Relaxed point defects in AlGa2N3 (Cmc21)

Each is one defect in a periodic cell, named by the atoms that it adds and removes. Nearby atoms may have rearranged, and its site needn't be the most stable one. Unless it was free, the lattice is the bulk crystal's, which may come from another functional.

C in place of one N atom (Al12CGa24N35, charge +1, atomic moments summing to 1.5 μB), loosely relaxed in r2SCAN+rVV10:
72
Lattice="9.4561 0 0 0 0 -10.2283 4.7281 8.1805 -5.1141" pbc="T T T"
N 6.305 6.428 -13.386
N 9.453 6.418 -13.385
N 12.597 6.448 -13.388
Ga 3.116 4.62 -12.787
Ga 6.358 4.603 -12.766
Ga 9.459 4.58 -12.774
Al 4.726 7.296 -12.795
Al 7.889 7.29 -12.79
Al 11.022 7.294 -12.791
N 4.73 7.319 -10.903
N 7.882 7.315 -10.899
N 11.03 7.314 -10.901
N 4.736 1.743 -10.796
N 1.585 1.762 -10.828
N 7.885 1.761 -10.828
N 6.309 4.55 -10.837
N 9.46 4.549 -10.841
N 3.159 4.552 -10.844
Al 3.152 0.892 -10.229
Al 6.315 0.89 -10.226
Al 9.463 0.9 -10.239
Ga 4.729 3.599 -10.223
Ga 7.89 3.601 -10.22
Ga 11.033 3.605 -10.227
Ga 6.301 6.405 -10.23
Ga 9.457 6.391 -10.226
Ga 12.612 6.404 -10.232
N 3.154 0.866 -8.335
N 6.307 0.871 -8.335
N 9.461 0.871 -8.347
N 4.728 3.631 -8.281
N 7.879 3.629 -8.281
N 11.035 3.629 -8.287
N 6.305 6.414 -8.273
N 9.458 6.41 -8.269
N 12.615 6.411 -8.273
Ga 1.578 1.789 -7.672
Ga 4.733 1.791 -7.68
Ga 7.886 1.787 -7.671
Ga 3.15 4.567 -7.681
Ga 6.305 4.566 -7.679
Ga 9.457 4.563 -7.67
Al 4.731 7.281 -7.681
Al 7.887 7.268 -7.677
Al 11.038 7.262 -7.678
N 4.73 7.317 -5.788
N 7.881 7.313 -5.786
N 11.032 7.314 -5.787
N 1.582 1.766 -5.711
N 4.732 1.765 -5.703
N 7.884 1.763 -5.711
N 3.142 4.563 -5.733
N 6.311 4.555 -5.725
N 9.456 4.553 -5.728
Ga 4.718 3.636 -5.164
Al 3.151 0.899 -5.117
Al 6.314 0.894 -5.116
Al 9.461 0.903 -5.123
Ga 7.887 3.609 -5.12
Ga 11.027 3.614 -5.119
Ga 6.305 6.403 -5.121
Ga 9.457 6.393 -5.118
Ga 12.607 6.405 -5.121
N 3.156 0.849 -3.225
N 6.327 0.832 -3.227
N 9.467 0.863 -3.231
N 7.887 3.621 -3.176
N 11.029 3.627 -3.173
C 4.719 3.588 -3.137
Ga 1.587 1.781 -2.556
Ga 7.887 1.774 -2.557
Ga 4.756 1.733 -2.527

C in place of one N atom (Al12CGa24N35, atomic moments summing to 0.7 μB), relaxed in r2SCAN+rVV10:
72
Lattice="9.4561 0 0 0 0 -10.2283 4.7281 8.1805 -5.1141" pbc="T T T"
N 6.309 6.436 -13.379
N 9.456 6.42 -13.384
N 12.601 6.459 -13.393
Ga 3.152 4.627 -12.79
Ga 9.456 4.574 -12.776
Al 4.733 7.298 -12.796
Al 7.883 7.29 -12.793
Al 11.025 7.296 -12.796
Ga 6.303 4.597 -12.722
N 4.734 7.324 -10.902
N 7.884 7.315 -10.901
N 11.034 7.313 -10.906
N 4.735 1.747 -10.816
N 1.585 1.765 -10.834
N 7.885 1.768 -10.827
N 3.162 4.557 -10.844
N 6.326 4.566 -10.793
N 9.465 4.551 -10.84
Al 3.156 0.893 -10.24
Al 6.312 0.896 -10.238
Al 9.462 0.904 -10.24
Ga 4.739 3.606 -10.234
Ga 7.893 3.614 -10.208
Ga 11.04 3.612 -10.232
Ga 6.309 6.406 -10.215
Ga 9.458 6.392 -10.229
Ga 12.615 6.402 -10.233
N 3.151 0.866 -8.35
N 6.31 0.87 -8.348
N 9.461 0.877 -8.347
N 4.724 3.628 -8.29
N 7.879 3.63 -8.269
N 11.029 3.63 -8.292
N 6.302 6.417 -8.257
N 9.457 6.41 -8.268
N 12.617 6.416 -8.276
Ga 1.582 1.792 -7.675
Ga 4.73 1.786 -7.69
Ga 7.883 1.789 -7.669
Ga 3.15 4.566 -7.685
Ga 6.293 4.561 -7.667
Ga 9.456 4.561 -7.663
Al 4.73 7.285 -7.677
Al 7.882 7.272 -7.676
Al 11.039 7.265 -7.683
N 3.129 4.565 -5.756
N 4.729 7.322 -5.785
N 7.878 7.31 -5.785
N 11.029 7.316 -5.791
N 4.73 1.748 -5.741
N 1.582 1.767 -5.713
N 7.882 1.765 -5.709
N 6.289 4.546 -5.719
N 9.446 4.55 -5.72
Al 3.159 0.897 -5.127
Al 6.304 0.896 -5.128
Al 9.46 0.905 -5.122
Ga 4.681 3.601 -5.124
Ga 7.866 3.616 -5.104
Ga 11.029 3.619 -5.117
Ga 6.299 6.389 -5.11
Ga 9.455 6.393 -5.117
Ga 12.606 6.397 -5.126
N 3.157 0.845 -3.233
N 6.33 0.83 -3.237
N 9.466 0.869 -3.23
C 4.746 3.608 -3.167
N 7.873 3.634 -3.161
N 11.044 3.637 -3.171
Ga 1.594 1.787 -2.565
Ga 4.759 1.76 -2.563
Ga 7.883 1.784 -2.56

C in place of one N atom (Al12CGa24N35, charge +3), loosely relaxed in r2SCAN+rVV10:
72
Lattice="9.4561 0 0 0 0 -10.2283 4.7281 8.1805 -5.1141" pbc="T T T"
N 12.543 6.557 -13.488
N 6.241 6.343 -13.353
N 9.421 6.423 -13.394
Ga 9.355 4.589 -12.791
Al 4.696 7.28 -12.815
Al 7.842 7.257 -12.783
Al 10.983 7.307 -12.799
Ga 6.274 4.543 -12.606
C 4.066 4.012 -12.286
N 3.55 4.278 -11.091
N 9.528 4.565 -10.86
N 4.739 7.282 -10.918
N 7.887 7.326 -10.894
N 11.041 7.305 -10.902
N 7.919 1.749 -10.825
N 1.622 1.774 -10.848
N 4.787 1.706 -10.702
N 6.409 4.539 -10.692
Ga 11.061 3.594 -10.291
Ga 12.625 6.47 -10.257
Al 3.166 0.872 -10.217
Al 6.368 0.861 -10.207
Al 9.493 0.907 -10.243
Ga 7.99 3.579 -10.196
Ga 6.337 6.406 -10.209
Ga 9.45 6.399 -10.233
Ga 4.96 3.491 -9.996
N 9.463 0.861 -8.357
N 3.13 0.832 -8.342
N 6.313 0.879 -8.325
N 7.918 3.614 -8.274
N 11.07 3.648 -8.337
N 9.448 6.438 -8.289
N 12.613 6.407 -8.303
N 6.331 6.453 -8.27
N 4.746 3.633 -8.081
Ga 4.715 1.692 -7.685
Ga 1.575 1.773 -7.715
Ga 7.896 1.783 -7.657
Ga 3.115 4.597 -7.667
Ga 6.412 4.623 -7.673
Ga 9.462 4.593 -7.702
Al 4.758 7.296 -7.705
Al 7.896 7.316 -7.665
Al 11.007 7.298 -7.712
N 1.575 1.722 -5.762
N 9.401 4.567 -5.771
N 4.773 7.333 -5.823
N 7.874 7.312 -5.779
N 11.014 7.32 -5.836
N 4.729 1.727 -5.706
N 7.882 1.765 -5.701
N 6.323 4.573 -5.716
Ga 4.751 3.591 -5.623
N 3.112 4.558 -5.569
Ga 10.869 3.525 -5.216
Ga 12.621 6.543 -5.215
Al 3.149 0.903 -5.109
Al 6.318 0.909 -5.105
Al 9.45 0.886 -5.137
Ga 7.859 3.607 -5.085
Ga 6.309 6.393 -5.092
Ga 9.449 6.394 -5.127
N 9.452 0.861 -3.25
N 10.812 3.593 -3.283
Ga 2.868 4.696 -3.346
N 6.283 0.908 -3.214
N 3.182 0.951 -3.203
N 7.762 3.623 -3.139
Ga 1.553 1.804 -2.575
Ga 7.893 1.78 -2.548
Ga 4.754 1.754 -2.401

C in place of one N atom (Al12CGa24N35, charge +2, atomic moments summing to 2.2 μB), loosely relaxed in r2SCAN+rVV10:
72
Lattice="9.4561 0 0 0 0 -10.2283 4.7281 8.1805 -5.1141" pbc="T T T"
N 6.315 6.439 -13.391
N 9.461 6.417 -13.385
N 12.611 6.417 -13.382
Ga 6.368 4.625 -12.766
Ga 9.457 4.584 -12.771
Al 4.732 7.292 -12.789
Al 7.901 7.295 -12.793
Al 11.028 7.289 -12.79
Ga 3.083 4.604 -12.731
N 4.729 7.315 -10.899
N 7.883 7.311 -10.903
N 11.034 7.311 -10.898
N 1.577 1.763 -10.829
N 4.731 1.763 -10.826
N 7.884 1.764 -10.829
N 9.461 4.549 -10.839
N 3.15 4.551 -10.813
N 6.313 4.552 -10.837
Al 3.141 0.897 -10.236
Al 6.317 0.895 -10.236
Al 9.458 0.897 -10.237
Ga 4.731 3.614 -10.216
Ga 7.892 3.601 -10.219
Ga 11.021 3.6 -10.212
Ga 6.302 6.409 -10.229
Ga 9.457 6.391 -10.226
Ga 12.612 6.408 -10.221
N 3.157 0.871 -8.346
N 6.312 0.865 -8.342
N 9.461 0.866 -8.345
N 4.733 3.63 -8.278
N 7.885 3.628 -8.279
N 11.038 3.63 -8.275
N 6.3 6.414 -8.273
N 9.457 6.414 -8.271
N 12.611 6.412 -8.264
Ga 1.576 1.788 -7.671
Ga 4.739 1.785 -7.691
Ga 7.889 1.786 -7.67
Ga 3.154 4.568 -7.676
Ga 6.314 4.568 -7.682
Ga 9.46 4.568 -7.666
Al 4.728 7.282 -7.677
Al 7.882 7.261 -7.678
Al 11.032 7.268 -7.676
N 4.73 7.313 -5.784
N 7.886 7.317 -5.789
N 11.034 7.314 -5.786
N 1.578 1.765 -5.714
N 4.732 1.75 -5.721
N 7.883 1.766 -5.713
N 3.161 4.548 -5.713
N 6.325 4.558 -5.729
N 9.464 4.554 -5.725
Ga 4.748 3.603 -5.194
Al 3.143 0.896 -5.132
Al 6.315 0.895 -5.13
Al 9.458 0.901 -5.125
Ga 7.895 3.609 -5.119
Ga 11.03 3.608 -5.116
Ga 6.308 6.406 -5.123
Ga 9.459 6.394 -5.117
Ga 12.611 6.399 -5.119
N 3.134 0.849 -3.237
N 6.307 0.863 -3.232
N 9.453 0.862 -3.232
C 4.737 3.632 -3.156
N 7.889 3.626 -3.175
N 11.029 3.621 -3.169
Ga 1.565 1.777 -2.552
Ga 7.887 1.783 -2.553
Ga 4.71 1.699 -2.541

C in place of one N atom (Al26CGa52N77, charge -1), relaxed in r2SCAN+rVV10:
156
Lattice="7.8801 -8.1805 -5.1141 7.8801 8.1805 -5.1141 12.6082 0 5.1141" pbc="T T T"
N 14.166 -1.74 -8.266
N 15.76 0.862 -8.344
Al 12.603 -0.895 -7.679
Al 15.761 -0.912 -7.686
Al 18.918 -0.897 -7.682
Ga 14.183 1.782 -7.674
Ga 17.337 1.78 -7.676
N 9.454 -0.863 -5.79
N 12.602 -0.855 -5.784
N 15.761 -0.863 -5.787
N 18.919 -0.857 -5.787
N 22.066 -0.862 -5.788
N 9.465 4.558 -5.756
N 9.456 -6.418 -5.711
N 11.024 -3.628 -5.722
N 14.165 -3.616 -5.699
N 17.357 -3.617 -5.698
N 11.027 1.768 -5.712
N 14.183 1.763 -5.711
N 17.336 1.762 -5.716
N 20.489 1.765 -5.715
N 12.609 4.549 -5.726
Ga 9.454 -4.566 -5.108
Ga 12.606 -4.562 -5.109
Ga 15.76 -4.565 -5.142
Ga 11.029 -1.787 -5.117
Ga 14.18 -1.785 -5.117
Ga 17.341 -1.786 -5.115
Ga 20.489 -1.786 -5.115
Ga 23.643 -1.787 -5.114
Al 9.446 0.904 -5.119
Al 12.601 0.905 -5.121
Al 15.76 0.897 -5.126
Al 18.913 0.901 -5.125
Al 22.066 0.901 -5.128
Al 25.215 0.899 -5.124
Ga 7.88 3.617 -5.078
Ga 11.02 3.624 -5.099
Ga 14.183 3.616 -5.108
Ga 17.336 3.614 -5.114
Ga 9.456 6.381 -5.11
N 11.039 -7.313 -3.232
N 14.184 -7.322 -3.225
N 6.303 -4.557 -3.17
N 9.456 -4.558 -3.167
N 12.607 -4.555 -3.163
N 15.76 -4.553 -3.178
N 18.914 -4.555 -3.161
N 7.881 -1.772 -3.155
N 11.037 -1.773 -3.155
N 14.185 -1.756 -3.151
N 20.485 -1.762 -3.153
N 23.634 -1.76 -3.154
N 6.294 0.833 -3.231
N 9.468 0.833 -3.231
N 12.608 0.863 -3.229
N 15.761 0.864 -3.232
N 18.907 0.862 -3.237
N 22.065 0.862 -3.239
N 25.209 0.87 -3.23
C 7.882 3.625 -3.156
N 11.064 3.635 -3.162
N 14.197 3.628 -3.167
N 17.337 3.626 -3.177
N 20.489 3.629 -3.183
N 23.642 3.625 -3.18
N 9.475 6.44 -3.154
N 12.616 6.419 -3.154
N 15.766 6.416 -3.155
N 17.335 -1.759 -3.15
Ga 12.612 -6.393 -2.56
Ga 15.763 -6.391 -2.57
Ga 4.726 -3.622 -2.552
Ga 7.879 -3.621 -2.556
Ga 11.033 -3.621 -2.554
Ga 14.188 -3.615 -2.566
Ga 17.332 -3.617 -2.563
Ga 20.485 -3.616 -2.55
Ga 23.632 -3.615 -2.552
Al 6.302 -0.908 -2.565
Al 9.459 -0.907 -2.566
Al 12.607 -0.898 -2.567
Al 15.761 -0.896 -2.564
Al 18.91 -0.896 -2.565
Al 22.061 -0.896 -2.567
Ga 4.742 1.794 -2.565
Ga 7.881 1.803 -2.56
Ga 11.02 1.793 -2.565
Ga 14.183 1.787 -2.561
Ga 17.337 1.79 -2.558
Ga 20.486 1.789 -2.567
Ga 23.634 1.791 -2.557
Ga 6.322 4.554 -2.554
Ga 9.441 4.555 -2.552
Ga 18.914 4.564 -2.56
Ga 22.066 4.565 -2.562
Al 14.19 7.28 -2.566
Ga 12.618 4.565 -2.549
Ga 15.768 4.563 -2.549
N 3.154 -0.862 -0.675
N 6.304 -0.871 -0.671
N 9.458 -0.87 -0.673
N 12.608 -0.861 -0.675
N 15.762 -0.859 -0.672
N 18.91 -0.865 -0.674
N 17.337 7.319 -0.673
N 20.489 7.316 -0.674
N 15.761 -6.417 -0.605
N 18.914 -6.419 -0.595
N 7.88 -3.632 -0.615
N 11.031 -3.629 -0.614
N 14.186 -3.625 -0.62
N 17.336 -3.629 -0.616
N 20.486 -3.629 -0.608
N 7.881 1.741 -0.57
N 4.731 1.763 -0.597
N 11.031 1.763 -0.596
N 14.185 1.764 -0.598
N 17.338 1.766 -0.599
N 20.487 1.751 -0.629
N 12.616 4.555 -0.607
N 15.762 4.553 -0.61
N 18.904 4.558 -0.641
Al 20.489 -7.287 -0.007
Ga 12.611 -4.562 -0.004
Ga 15.76 -4.565 -0.004
Ga 18.909 -4.566 0.003
Ga 4.727 -1.792 -0.002
Ga 7.882 -1.791 -0.003
Ga 11.033 -1.789 -0.003
Ga 14.185 -1.785 -0.006
Ga 17.337 -1.788 -0.002
Ga 20.487 -1.785 -0.004
Al 3.156 0.899 -0.012
Al 6.307 0.895 -0.007
Al 9.455 0.895 -0.007
Al 12.606 0.902 -0.011
Al 15.764 0.904 -0.007
Al 18.92 0.903 -0.004
Ga 11.036 3.618 0.007
Ga 14.188 3.617 0.006
Ga 17.349 3.623 0.014
Ga 18.913 6.382 0.007
N 9.463 0.859 1.889
N 12.611 0.862 1.883
N 15.761 0.863 1.885
N 14.174 3.628 1.948
N 11.036 -1.761 1.953
N 14.185 -1.76 1.95
N 17.333 -1.774 1.959
N 17.307 3.635 1.951
Al 12.611 -0.901 2.549
Al 15.762 -0.9 2.548
Al 9.462 -0.901 2.551
Ga 11.036 1.786 2.557
Ga 14.187 1.788 2.554
